Relaxed structures: amorphous SiO2/HfO2 with an oxide layer of 50% Ta and 50% Zr

Each slab has the added oxide between SiO2 below and HfO2 above. Learned potentials melted, quenched and relaxed it. DFT then relaxed only its middle, for up to 12 steps.

A slab (Hf24O114Si24Ta4Zr4), relaxed in r2SCAN:
170
Lattice="10.5 0 0 0 10.5 0 0 0 30" pbc="T T F"
O 10.183 8.895 5.412
O 0.717 1.18 5.635
O 9.416 6.224 5.683
O 10.373 3.712 5.761
O 7.665 4.291 6.033
O 4.187 0.811 6.13
Si 0.645 10.102 6.107
O 5.076 3.48 6.175
Si 9.2 7.764 6.178
O 7.568 8.087 6.232
O 2.51 2.918 6.312
Si 9.216 4.729 6.337
O 2.205 9.547 6.263
Si 0.905 2.618 6.438
O 4.89 8.663 6.585
Si 3.995 2.358 6.704
O 5.842 6.102 6.742
Si 6.223 4.49 6.781
Si 3.746 9.859 6.804
Si 6.169 7.696 7.041
O 10.27 10.38 7.441
O 9.73 7.758 7.713
O 9.373 4.705 7.967
O 0.59 2.769 8.058
O 4.166 2.169 8.324
O 6.368 3.982 8.309
O 3.679 10.112 8.424
Si 9.988 9.17 8.454
O 6.127 0.39 8.606
O 6.428 7.874 8.664
Si 10.389 3.931 8.98
Si 4.596 0.791 9.087
O 0.977 9.071 9.075
O 8.571 9.499 9.132
O 8.33 1.555 9.398
O 1.044 4.989 9.445
Si 7.508 0.167 9.471
Si 5.987 4.245 9.82
O 6.523 5.684 10.108
Si 6.853 7.219 10.115
O 4.428 4.186 10.223
O 9.6 3.525 10.325
O 8.469 7.217 10.295
Si 8.334 2.591 10.645
Si 1.326 8.727 10.623
O 4.485 1.02 10.684
O 6.848 3.233 10.739
O 2.029 7.25 10.658
Si 1.363 5.748 10.836
O 7.154 10.337 11.015
O 2.017 10.035 11.272
O 6.128 7.71 11.479
O 10.415 8.572 11.479
O 10.46 5.992 11.612
Si 9.416 7.227 11.577
Si 3.893 4.424 11.745
O 2.309 4.777 11.719
O 8.47 1.834 12.062
Si 4.588 1.452 12.249
Si 7.514 0.562 12.43
O 4.617 5.696 12.37
O 4.204 3 12.484
Si 1.907 0.254 12.742
O 1.236 1.742 12.808
Si 5.378 7.065 12.809
O 5.995 0.99 12.934
O 8.701 7.513 12.951
O 3.511 0.527 13.126
O 4.44 8.272 13.302
O 8.337 10.206 13.482
O 1.16 9.73 13.712
O 10.315 4.015 13.776
Zr 9.824 8.888 13.924
Si 0.772 2.715 14.061
O 6.264 6.507 14.08
Zr 4.688 9.686 14.739
O 1.948 3.589 14.788
O 10.257 6.983 14.934
Ta 0.847 5.249 14.964
O 2.389 6.308 15.021
O 0.106 1.711 15.167
O 6.203 8.7 15.429
O 5.267 0.936 15.618
O 9.624 9.616 15.811
O 7.963 2.213 15.856
Ta 6.481 6.866 15.948
O 3.452 9.08 16.099
O 7.987 5.774 16.262
Ta 9.375 0.903 16.378
Zr 2.822 7.323 16.712
Ta 6.329 1.854 16.811
O 0.482 5.115 16.768
O 4.821 6.358 16.763
Zr 9.576 7.149 16.922
O 5.121 3.358 16.958
O 7.737 0.301 17.238
O 0.946 8.032 17.216
O 7.765 7.98 17.181
O 10.265 0.801 18.081
Hf 4.412 4.513 18.395
O 2.701 5.893 18.4
O 5.712 0.65 18.483
O 7.042 2.796 18.463
O 2.608 3.382 18.52
O 9.733 3.365 18.641
O 9.579 5.997 18.698
O 5.834 8.448 18.691
O 2.856 8.46 18.656
O 9.563 8.75 18.746
Hf 7.6 9.422 18.687
O 2.653 0.475 18.792
O 6.252 5.461 18.822
Hf 1.009 9.582 18.828
Hf 0.948 4.465 18.856
Hf 8.047 4.439 19.109
Hf 4.328 9.741 19.186
O 4.641 3.042 19.911
Hf 9.756 1.817 20.099
Hf 6.319 1.858 20.15
Hf 2.801 2.005 20.074
Hf 2.708 7.036 20.199
Hf 6.048 6.997 20.2
O 7.954 0.443 20.271
Hf 9.577 7.277 20.274
O 0.956 8.194 20.327
O 0.982 2.932 20.353
O 7.75 8.188 20.39
O 0.682 0.331 20.549
O 0.999 5.646 20.541
O 4.327 5.694 20.537
O 8.035 3.045 20.636
O 4.468 0.57 20.698
O 7.983 5.733 20.689
O 4.361 8.265 20.651
O 2.67 1.577 22.276
O 6.169 1.575 22.276
O 9.675 1.579 22.277
O 2.668 6.827 22.274
O 6.172 6.823 22.272
O 9.68 6.829 22.275
O 2.666 4.299 22.472
O 6.168 4.297 22.469
O 9.669 4.3 22.469
O 2.671 9.55 22.475
O 6.169 9.547 22.47
O 9.671 9.55 22.474
Hf 0.92 0.165 22.762
Hf 4.419 0.163 22.761
Hf 7.919 0.162 22.761
Hf 0.918 5.416 22.758
Hf 4.417 5.412 22.754
Hf 7.918 5.412 22.756
Hf 2.665 2.827 23.861
Hf 6.166 2.825 23.861
Hf 9.669 2.829 23.861
Hf 2.67 8.076 23.861
Hf 6.169 8.073 23.859
Hf 9.672 8.078 23.863
O 0.919 1.535 24.234
O 4.417 1.53 24.234
O 7.915 1.53 24.232
O 0.919 6.783 24.235
O 4.42 6.778 24.228
O 7.92 6.78 24.228
O 0.915 3.977 24.288
O 4.418 3.971 24.282
O 7.917 3.973 24.283
O 0.921 9.225 24.291
O 4.421 9.22 24.286
O 7.918 9.222 24.287

A slab (Hf24O114Si24Ta4Zr4), relaxed in r2SCAN:
170
Lattice="10.5 0 0 0 10.5 0 0 0 30" pbc="T T F"
O 1.71 0.561 5.46
O 2.025 3.406 5.588
O 2.77 6.049 5.85
O 9.518 6.581 5.84
O 8.828 3.955 5.899
O 10.242 9.147 5.934
O 4.935 7.755 5.963
O 2.35 8.626 5.968
Si 1.447 2 6.181
O 10.325 1.927 6.304
Si 1.227 9.735 6.303
O 7.623 1.511 6.409
Si 3.375 7.465 6.418
O 7.717 8.217 6.514
Si 2.111 4.739 6.564
Si 9.323 7.994 6.622
Si 8.882 2.516 6.676
Si 9.522 5.212 6.683
Si 6.15 8.318 6.934
O 5.924 9.937 7.027
O 0.576 4.932 7.062
Si 6.875 0.625 7.575
O 2.175 1.933 7.638
O 3.033 4.495 7.859
O 1.116 10.161 7.893
O 3.365 7.484 8.044
O 8.635 5.38 8.05
O 9.944 7.774 8.128
O 8.842 2.826 8.274
O 5.944 7.46 8.314
O 8.086 10.448 8.42
O 5.98 1.523 8.567
Si 1.67 0.915 8.791
Si 8.258 4.146 9.025
Si 4.543 7.228 9.133
O 6.67 3.954 9.248
Si 3.372 4.464 9.418
Si 5.742 2.691 9.647
O 4.216 3.12 9.62
Si 10.399 8.147 9.648
O 2.739 0.09 9.733
O 4.266 5.777 9.803
O 0.886 1.855 9.865
O 1.498 8.23 9.888
O 4.268 8.464 10.098
O 9.769 9.574 10.14
Si 8.315 10.284 10.061
O 2.046 4.242 10.325
O 9.005 4.386 10.411
Si 2.787 9.095 10.38
O 9.789 6.996 10.627
O 7.178 9.353 10.762
O 8.325 1.126 11.01
Si 1.465 2.879 11.014
O 6.046 2.263 11.159
O 2.6 2.2 11.929
Si 9.349 4.046 11.924
O 0.257 3.313 12.001
O 2.836 9.005 11.98
Si 7.32 1.907 12.075
Si 9.298 7.022 12.17
O 7.683 7.278 12.275
Si 7.041 8.793 12.306
O 8.133 3.238 12.588
O 5.475 8.786 12.716
O 9.385 5.451 12.825
O 10.182 8.019 13.016
Si 3.976 9.265 13.099
O 1.243 0.336 13.213
Si 2.536 1.276 13.267
O 7.976 9.592 13.331
O 3.898 0.361 13.386
O 6.705 1.308 13.43
Zr 10.241 9.79 14.018
O 9.319 1.132 14.191
O 3.475 8.386 14.383
O 2.565 2.216 14.592
Ta 7.693 0.548 14.915
Zr 8.767 5.118 15.063
O 10.002 3.61 15.386
O 1.021 9.08 15.511
O 6.928 4.82 15.664
O 9.645 6.649 15.748
O 9.132 9.638 15.697
O 6.369 9.78 15.664
Ta 2.826 8.614 16.131
O 7.412 1.9 16.232
Zr 3.011 1.88 16.442
O 3.344 10.379 16.547
O 4.612 3.003 16.636
O 4.381 7.735 16.876
Hf 10.041 8.29 16.899
O 1.083 1.816 17.137
Hf 6.449 3.432 17.053
Ta 10.316 3.378 17.223
Zr 6.162 8.6 17.191
O 1.595 7.512 17.309
O 8.018 7.774 17.496
O 8.692 4.466 17.607
O 0.957 4.704 17.615
O 10.399 9.66 18.564
O 6.201 4.888 18.716
O 5.981 9.895 18.721
O 3.031 2.158 18.9
O 6.151 2.242 18.909
O 9.998 2.314 18.934
Hf 8.043 6.182 18.928
O 9.988 6.98 18.9
O 3.196 4.939 19
Hf 1.481 6.223 19.005
O 6.196 7.295 19.065
Hf 1.079 0.762 19.215
O 2.882 10.239 19.174
O 3.224 7.356 19.291
Hf 4.662 0.798 19.454
Ta 4.706 6.024 19.599
O 8.289 4.6 20.29
O 1.054 4.561 20.358
Hf 9.894 8.646 20.404
Hf 6.564 3.355 20.513
Hf 2.875 3.452 20.456
O 8.233 9.728 20.549
Hf 9.856 3.364 20.618
Hf 2.831 8.83 20.635
Hf 6.52 8.779 20.562
O 8.135 7.218 20.813
O 1.016 9.885 20.814
O 1.226 2.042 20.924
O 4.773 4.591 20.867
O 1.222 7.327 20.872
O 4.716 9.84 20.908
O 4.673 2.067 21.022
O 8.151 2.192 21.073
O 4.832 7.217 21.105
O 9.939 8.439 22.65
O 2.94 3.189 22.659
O 6.44 3.196 22.665
O 9.934 3.193 22.654
O 2.949 8.438 22.655
O 6.455 8.444 22.659
O 2.947 0.662 22.847
O 9.942 0.665 22.844
O 6.445 0.666 22.854
O 2.945 5.91 22.855
O 6.444 5.917 22.862
O 9.944 5.911 22.851
Hf 1.193 1.778 23.133
Hf 4.695 1.781 23.145
Hf 8.193 1.785 23.139
Hf 1.194 7.024 23.137
Hf 4.695 7.029 23.144
Hf 8.197 7.032 23.141
Hf 2.941 4.439 24.247
Hf 9.94 4.44 24.243
Hf 2.946 9.691 24.237
Hf 6.45 9.694 24.243
Hf 9.945 9.693 24.233
Hf 6.442 4.446 24.251
O 1.185 3.143 24.608
O 4.688 3.146 24.621
O 8.193 3.151 24.617
O 1.195 8.396 24.603
O 4.7 8.397 24.614
O 8.205 8.4 24.616
O 1.196 0.338 24.658
O 4.695 0.338 24.667
O 8.198 0.344 24.665
O 1.192 5.587 24.671
O 4.689 5.59 24.675
O 8.194 5.594 24.672

A slab (Hf24O114Si24Ta4Zr4), relaxed in r2SCAN:
170
Lattice="10.5 0 0 0 10.5 0 0 0 30" pbc="T T F"
O 8.546 9.016 5.42
O 9.991 1.163 5.617
O 8.214 6.169 5.65
O 1.482 3.083 6.046
O 9.409 3.753 6.063
O 6.736 4.058 6.246
Si 7.879 7.685 6.184
Si 9.007 10.452 6.172
O 2.165 5.665 6.329
O 6.249 7.796 6.339
O 7.59 0.715 6.389
Si 10.462 2.546 6.407
Si 8.198 4.75 6.493
O 3.49 7.952 6.633
O 4.088 3.887 6.666
Si 2.477 4.132 6.814
O 5.176 10.099 6.855
Si 4.969 8.501 7.077
Si 2.273 7.023 7.227
Si 5.566 3.624 7.295
O 0.841 7.789 7.277
Si 6.334 0.602 7.407
O 9.816 9.944 7.497
O 5.664 2.043 7.607
O 8.616 7.689 7.622
O 10.492 2.224 7.989
Si 10.016 8.405 7.998
O 8.33 4.993 8.11
O 2.137 4.033 8.399
O 5.89 4.426 8.694
O 4.992 8.235 8.666
O 6.987 0.029 8.772
O 2.608 6.528 8.752
O 1.176 0.186 9.364
Si 0.258 1.525 9.389
Si 7.31 4.896 9.374
Si 3.67 7.63 9.519
O 10.192 8.038 9.543
O 9.291 1.143 9.915
Si 2.189 3.766 9.985
Si 7.917 0.301 10.103
O 7.018 6.308 10.117
O 2.788 8.845 10.111
O 1.101 2.584 10.278
O 3.716 3.463 10.53
O 7.618 3.755 10.514
O 4.385 6.892 10.716
Si 1.734 9.914 10.68
O 8.336 9.388 10.777
O 1.661 4.964 10.959
Si 9.668 8.502 10.995
O 7.091 1.192 11.139
Si 5.869 6.548 11.259
O 0.483 9.293 11.537
O 2.339 0.493 11.721
Si 7.212 2.698 11.723
Si 4.507 3.887 11.918
O 5.521 5.14 11.945
O 9.395 7.284 12.029
O 5.663 2.799 12.314
O 6.332 7.57 12.387
Si 1.732 4.763 12.574
O 8.441 2.81 12.803
O 3.257 4.276 12.924
O 0.459 3.845 13.031
Si 1.678 0.796 13.187
O 0.11 1.273 13.15
O 1.414 6.171 13.314
Si 9.898 2.697 13.538
Ta 10.139 6.718 13.692
O 2.501 2.027 13.868
O 1.94 10.003 14.084
Zr 5.796 7.584 14.304
O 9.094 5.484 14.56
O 3.873 7.699 14.596
O 10.192 8.136 14.779
O 5.465 9.646 14.795
O 9.75 2.798 15.176
O 5.779 5.85 15.272
O 7.526 8.4 15.371
Zr 3.285 9.429 15.387
O 7.617 0.737 15.464
Ta 3.131 2.384 15.632
Si 6.813 9.868 15.678
O 4.365 3.697 15.953
O 3.904 0.824 16.099
Hf 9.287 4.627 16.52
O 0.185 6.201 16.573
Zr 9.13 1.298 16.686
Zr 9.296 7.907 16.682
O 1.725 2.706 16.764
Ta 4.688 5.51 16.761
O 2.935 6.1 16.788
O 9.383 9.862 16.84
O 2.044 9.416 16.878
O 8.095 3.066 17.229
O 8.128 6.097 17.17
O 6.379 9.737 17.24
O 5.393 7.002 17.743
Hf 1.424 6.244 18.186
O 10.483 4.294 18.28
O 5.479 4.478 18.309
O 0.162 1.157 18.417
O 0.121 8.057 18.362
O 8.125 0.989 18.651
O 8.034 8.153 18.713
O 2.729 1.058 18.805
O 2.598 4.543 18.832
Hf 1.634 9.737 18.767
Hf 1.51 2.772 18.854
Hf 6.902 6.316 18.94
O 2.579 7.881 18.905
Hf 6.882 2.784 19.028
Ta 6.912 9.861 19.029
O 5.714 0.932 19.143
O 7.847 4.559 19.283
O 5.632 8.958 19.982
O 0.185 6.232 20.09
Hf 9.55 1.031 20.222
Hf 4.119 4.578 20.219
Hf 9.564 7.996 20.2
Hf 4.077 1.175 20.288
Hf 9.565 4.57 20.27
O 5.363 6.227 20.308
Hf 3.991 7.825 20.309
O 0.189 9.774 20.32
O 0.154 2.808 20.428
O 5.326 2.951 20.398
O 3.053 9.784 20.638
O 8.098 2.568 20.691
O 2.826 2.779 20.69
O 8.185 6.475 20.723
O 8.139 9.859 20.669
O 2.895 6.19 20.837
O 4.059 1.019 22.373
O 9.311 1.021 22.381
O 4.058 4.523 22.375
O 9.308 4.524 22.381
O 4.059 8.021 22.373
O 9.31 8.02 22.38
O 1.531 1.026 22.572
O 6.783 1.028 22.572
O 1.53 4.525 22.57
O 6.782 4.527 22.573
O 1.532 8.025 22.572
O 6.784 8.027 22.574
Hf 2.645 2.776 22.857
Hf 7.897 2.777 22.864
Hf 2.646 6.275 22.858
Hf 7.898 6.276 22.866
Hf 2.647 9.775 22.858
Hf 7.899 9.777 22.865
Hf 0.063 1.025 23.965
Hf 5.31 1.024 23.958
Hf 0.063 4.525 23.964
Hf 5.31 4.525 23.959
Hf 0.063 8.025 23.964
Hf 5.31 8.025 23.959
O 4.016 2.774 24.328
O 9.267 2.777 24.337
O 4.017 6.277 24.329
O 9.268 6.277 24.34
O 4.017 9.773 24.331
O 9.269 9.773 24.338
O 1.208 2.776 24.386
O 6.456 2.776 24.386
O 1.21 6.274 24.384
O 6.457 6.275 24.387
O 1.209 9.776 24.384
O 6.457 9.778 24.386

A slab (Hf24O114Si24Ta4Zr4), relaxed in r2SCAN:
170
Lattice="10.5 0 0 0 10.5 0 0 0 30" pbc="T T F"
O 1.194 2.421 5.367
O 9.444 0.815 5.726
O 1.853 4.984 5.749
O 3.773 2.955 5.792
O 1.628 7.661 5.844
O 5.391 8.342 6
O 7.312 9.922 6.025
O 5.031 0.62 6.14
Si 2.246 3.444 6.084
O 3.962 6.274 6.071
O 1.341 10.381 6.145
Si 0.433 1.247 6.188
O 9.752 8.802 6.315
Si 2.404 6.354 6.439
O 6.418 5.698 6.571
Si 0.856 8.887 6.583
Si 5.823 9.786 6.614
Si 8.786 10.09 6.578
Si 4.861 2.137 6.699
O 6.269 3.005 6.711
Si 5.295 6.881 6.714
Si 6.443 4.4 7.563
O 0.125 1.775 7.692
O 2.088 3.343 7.683
O 2.34 6.485 8.068
O 4.353 1.982 8.25
O 1.108 8.76 8.18
O 5.719 9.681 8.243
O 8.699 10.322 8.193
O 5.27 7.155 8.316
O 5.158 4.375 8.559
O 7.704 4.504 8.595
Si 0.986 2.712 8.672
Si 1.553 7.498 9.082
Si 5.941 8.342 9.171
O 0.121 3.906 9.319
Si 4.566 3.102 9.385
O 7.536 8.311 9.478
O 0.321 6.61 9.637
Si 8.302 9.756 9.629
O 1.483 1.735 9.847
O 3.243 3.709 10.057
O 7.273 0.321 10.28
Si 7.792 4.41 10.259
Si 0.124 5.168 10.334
O 2.345 8.086 10.361
O 5.453 2.342 10.53
O 7.975 2.841 10.648
O 5.148 8.476 10.555
O 9.6 9.56 10.561
O 9.087 5.187 10.862
Si 6.879 1.71 11.003
O 6.446 4.968 11.011
Si 1.651 1.369 11.401
O 1.354 4.951 11.402
O 2.615 0.064 11.451
Si 2.719 4.059 11.546
Si 2.316 8.986 11.711
O 0.226 0.943 12.061
Si 10.073 9.947 12.066
O 2.309 2.621 12.209
Si 5.13 8.291 12.152
O 3.973 4.779 12.259
Si 5.551 5.228 12.367
O 0.829 8.934 12.417
O 6.892 1.327 12.577
O 5.569 6.823 12.598
O 3.569 8.49 12.635
O 6.151 9.311 12.849
O 8.769 9.923 13.018
Si 7.235 10.419 13.335
O 6.198 4.505 13.639
O 7.049 0.121 14.906
O 2.95 6.552 15.013
O 1.002 1.96 15.13
O 0.732 4.435 15.122
O 8.435 3.151 15.178
O 4.05 10.116 15.151
Zr 6.644 4.017 15.49
Zr 2.349 0.662 15.692
O 5.559 6.709 15.793
Zr 4.074 8.127 15.77
O 5.543 2.486 15.901
Ta 10.107 2.999 15.979
O 1.13 9.731 16.045
Ta 1.75 5.638 16.082
Zr 5.835 0.511 16.38
O 0.527 6.959 16.437
O 7.323 5.296 16.993
O 5.591 8.951 16.956
O 9.856 1.493 17.223
O 3.253 1.131 17.355
O 9.901 4.207 17.404
Ta 6.553 7.115 17.396
O 2.92 8.057 17.445
O 2.675 4.774 17.489
O 8.101 8.11 17.477
Hf 0.864 8.546 17.582
O 7.245 1.033 17.704
Ta 8.834 0.934 18.731
O 9.983 9.742 18.745
Hf 8.453 4.579 18.797
O 5.208 7.079 18.819
O 6.753 3.574 18.926
O 10.437 7.189 18.951
O 1.939 9.687 19.153
Hf 2.981 1.107 19.342
O 1.607 2.783 19.264
O 7.574 6.424 19.299
O 9.063 2.715 19.446
Hf 2.992 4.402 19.485
Hf 8.671 8.18 19.542
O 2.451 6.404 19.591
Hf 3.454 8.202 19.598
O 7.666 9.953 19.58
O 4.471 10.207 19.633
O 4.187 2.613 19.77
O 9.936 4.856 20.355
Hf 5.96 3.153 20.648
O 4.658 4.916 20.563
O 9.925 0.968 20.658
Hf 0.26 2.946 20.723
Hf 6.002 6.425 20.744
Hf 0.722 6.477 20.71
Hf 0.623 9.867 20.8
Hf 6.067 9.863 20.802
O 4.773 8.097 21.084
O 9.952 8.216 21.141
O 1.99 1.009 21.198
O 6.687 1.273 21.175
O 1.805 4.551 21.193
O 7.267 8.127 21.21
O 2.031 8.236 21.23
O 7.164 4.719 21.282
O 0.736 2.929 22.879
O 5.986 2.928 22.88
O 0.735 6.431 22.877
O 5.985 6.431 22.879
O 0.735 9.931 22.877
O 5.985 9.928 22.878
O 3.264 2.922 23.075
O 8.513 2.923 23.075
O 3.263 6.42 23.074
O 8.514 6.421 23.077
O 3.263 9.922 23.074
O 8.513 9.922 23.074
Hf 2.15 1.172 23.363
Hf 7.4 1.171 23.362
Hf 2.151 4.672 23.363
Hf 7.401 4.673 23.364
Hf 2.151 8.172 23.361
Hf 7.401 8.172 23.363
Hf 4.736 2.921 24.465
Hf 9.987 2.922 24.464
Hf 4.736 6.421 24.464
Hf 9.987 6.422 24.463
Hf 4.737 9.92 24.462
Hf 9.986 9.922 24.463
O 0.782 1.177 24.836
O 6.032 1.173 24.835
O 0.782 4.677 24.833
O 6.031 4.676 24.835
O 0.782 8.177 24.834
O 6.032 8.176 24.836
O 3.591 1.171 24.889
O 8.841 1.172 24.887
O 3.59 4.671 24.889
O 8.841 4.672 24.891
O 3.591 8.17 24.887
O 8.842 8.172 24.888

A slab (Hf24O114Si24Ta4Zr4), relaxed in r2SCAN:
170
Lattice="10.5 0 0 0 10.5 0 0 0 29" pbc="T T F"
O 4.05 3.231 5.041
O 6.595 4.036 5.114
O 1.349 4.02 5.294
O 7.47 6.649 5.304
O 6.12 1.372 5.451
O 3.249 5.728 5.524
O 5.039 7.69 5.459
Si 5.555 2.891 5.626
O 9.084 4.483 5.713
O 6.96 9.418 5.661
Si 2.902 4.169 5.774
Si 7.578 5.099 5.878
Si 6.583 7.89 5.941
O 8.576 0.774 6.133
Si 0.034 3.964 6.278
Si 3.808 7.034 6.288
Si 7.029 0.372 6.387
O 2.605 8.134 6.398
O 0.534 10.145 6.63
O 0.008 2.388 6.666
Si 9.966 0.881 6.943
O 5.448 2.96 7.232
Si 1.488 8.949 7.284
O 2.979 3.756 7.365
O 6.995 5.216 7.414
O 0.316 5.029 7.47
O 6.71 7.757 7.565
O 4.504 6.445 7.662
O 0.514 7.755 7.84
O 6.599 0.377 8.011
Si 6.077 6.374 8.132
Si 4.164 3.02 8.189
O 2.411 9.719 8.369
O 9.461 0.794 8.472
Si 0.559 6.25 8.481
O 3.743 1.508 8.598
O 1.976 6.038 9.22
Si 2.673 0.518 9.252
O 1.297 1.34 9.289
O 9.802 5.987 9.502
Si 7.071 0.605 9.559
Si 10.261 1.674 9.623
O 10.038 3.276 9.618
O 4.205 3.771 9.645
O 6.281 6.515 9.73
O 7.685 2.049 9.932
O 8.06 9.975 10.219
Si 9.398 4.625 10.297
O 5.753 0.813 10.545
O 4.013 7.176 10.503
Si 2.624 6.443 10.643
O 3.289 10.376 10.6
O 7.849 4.495 10.681
Si 5.543 7.283 10.967
O 10.056 1.046 11.146
Si 3.428 3.65 11.125
O 5.614 8.892 11.143
O 2.036 2.824 11.321
O 1.616 7.546 11.269
Si 4.754 10.258 11.3
O 2.932 5.148 11.549
Si 9.029 10.226 11.51
Zr 6.923 2.951 11.574
O 10.273 4.747 11.705
O 10.036 9.017 11.814
O 4.634 3.077 12.052
O 6.043 6.615 12.353
O 8.569 2.687 12.671
O 8.174 0.086 12.794
O 4.453 0.212 12.792
Zr 0.66 2.563 12.809
Ta 0.963 8.243 12.873
Si 9.778 5.352 13.146
O 8.178 5.408 13.269
O 6.281 2.038 13.537
O 10.402 6.817 13.471
Si 6.953 6.434 13.71
O 2.58 7.498 13.728
O 2.269 2.03 13.784
O 1.276 9.939 13.772
Ta 4.223 1.795 13.914
O 10.488 4.181 14.047
Ta 7.961 1.452 14.216
O 7.642 7.762 14.284
O 10.139 1.354 14.358
O 4.28 3.455 14.843
O 6.113 5.663 14.851
O 4.99 8.625 14.923
Si 0.485 0.104 15.081
O 7.348 0.081 15.337
O 4.512 0.801 15.437
Ta 3.419 7.798 15.382
O 9.952 9.432 15.48
O 7.993 2.776 15.669
O 9.231 6.056 15.86
Hf 8.736 7.976 15.931
Zr 9.492 4.148 16.001
O 1.945 8.723 16.049
Hf 4.925 4.705 16.114
O 3.662 6.207 16.3
Zr 5.771 9.89 16.338
O 1.233 0.715 16.43
O 0.745 3.67 16.699
O 7.203 8.457 17.163
O 4.179 8.789 17.438
Hf 1.958 2.522 17.686
O 3.47 3.839 17.652
O 6.001 4.148 17.728
O 8.698 1.044 17.808
Hf 2.203 9.665 17.764
O 8.716 4.039 17.908
O 5.98 0.695 17.987
O 3.202 0.897 17.985
O 9.541 7.691 17.999
Hf 7.325 2.468 18.181
O 2.112 7.768 18.654
O 5.919 7.013 19.044
Hf 7.737 7.757 19.041
O 0.55 2.419 19.143
O 0.638 9.791 19.081
Hf 4.58 4.139 19.335
Hf 4.103 7.682 19.29
Hf 9.727 0.691 19.37
Hf 4.59 0.947 19.438
O 0.746 5.613 19.422
Hf 9.925 4.2 19.464
Hf 0.332 7.511 19.48
O 5.889 2.557 19.687
O 8.546 2.482 19.937
O 3.34 2.567 19.896
O 3.57 5.846 19.913
O 8.626 6.09 19.914
O 8.422 9.485 19.907
O 3.631 9.6 19.904
O 4.586 0.749 21.549
O 9.834 0.75 21.542
O 4.583 4.245 21.55
O 9.832 4.247 21.544
O 4.581 7.744 21.543
O 9.83 7.745 21.538
O 2.056 0.748 21.743
O 7.303 0.745 21.74
O 2.053 4.246 21.744
O 7.302 4.244 21.742
O 2.049 7.746 21.733
O 7.301 7.745 21.732
Hf 3.17 2.498 22.034
Hf 8.418 2.495 22.027
Hf 3.167 5.998 22.027
Hf 8.417 5.996 22.021
Hf 3.167 9.495 22.025
Hf 8.417 9.495 22.019
Hf 0.58 0.745 23.13
Hf 5.831 0.743 23.134
Hf 0.578 4.246 23.133
Hf 5.83 4.244 23.135
Hf 0.578 7.746 23.125
Hf 5.83 7.743 23.127
O 4.532 2.498 23.513
O 9.781 2.498 23.504
O 4.531 5.999 23.505
O 6.975 5.997 23.549
O 9.78 6.001 23.5
O 1.724 9.493 23.549
O 4.533 9.494 23.5
O 6.976 9.491 23.549
O 9.782 9.497 23.495
O 1.724 2.497 23.557
O 6.975 2.493 23.553
O 1.722 5.999 23.551
